In2H2O2SeS (Pm)

This crystal was built from LuHOSe (P21/m; itself a constructed crystal) by replacing Lu by In, then replacing 50% of the Se by S in an ordered pattern.

How was it computed?
Our DFT code relaxed the cell in r2SCAN, with our DFT code's soft PAW datasets, plane waves to 500 eV, Gaussian smearing of 0.02 eV. That geometry also served for the hybrid HSE06 (VASP). A copy was also relaxed with PBEsol (our DFT code).

Computing times, on virtual CPUs of a shared Intel Xeon server
Method | k-points | One run
r2SCAN (our DFT code) | 4×6×5 | 2.9 min on 1 CPU
PBEsol (our DFT code) | 4×6×5 | 2.7 min on 1 CPU
r2SCAN+D4 (our DFT code) | 4×6×5 | 86 s on 1 CPU
HSE06 (VASP) | 3×4×3 | not given
PBE0 (our DFT code) | 3×4×3 | 2.7 min on 1 CPU
One run is the wall time to compute the 8-atom cell from scratch, at fixed geometry with those k-points, plus any analysis of its bands, orbitals and charges, which differs between methods.

The formation energy's elemental references include the S8 molecule.

Where are the atoms?
The crystal is monoclinic, Pm (No. 6), with a = 6.033 Å, b = 3.735 Å, c = 6.262 Å, β = 110.5°. Its sites are H 1a (0.792, 0, 0.686), 1b (0.211, 1/2, 0.318); O 1a (0.859, 0, 0.853), 1b (0.142, 1/2, 0.151); S 1a (0.669, 0, 0.272); Se 1b (0.325, 1/2, 0.712); In 1a (0.246, 0, 0.980), 1b (0.755, 1/2, 0.028).

What does the calculation predict?
Band gap (eV): r2SCAN gives 1.46, HSE06 gives 1.99, PBEsol gives 0.90
Formation energy (eV/atom): r2SCAN gives −1.098, PBEsol gives −0.988
Volume per atom (Å³): r2SCAN gives 16.52, PBEsol gives 16.17
Mean static permittivity: r2SCAN gives 9.3
Bulk modulus (GPa): PBEsol gives 46

In r2SCAN the gap is direct; the valence edge is mainly Se p. PBE0 typically makes a semiconductor's gap 0.5 eV too wide. The hybrid PBE0 in our DFT code disagrees on the band gap, giving 2.64 eV.

What is known of its stability?
At 0 K, r2SCAN finds no imaginary vibration at the zone centre. Its r2SCAN energy of mixing from InHOSe and InHOS in the P21/m structure is +5 meV/atom.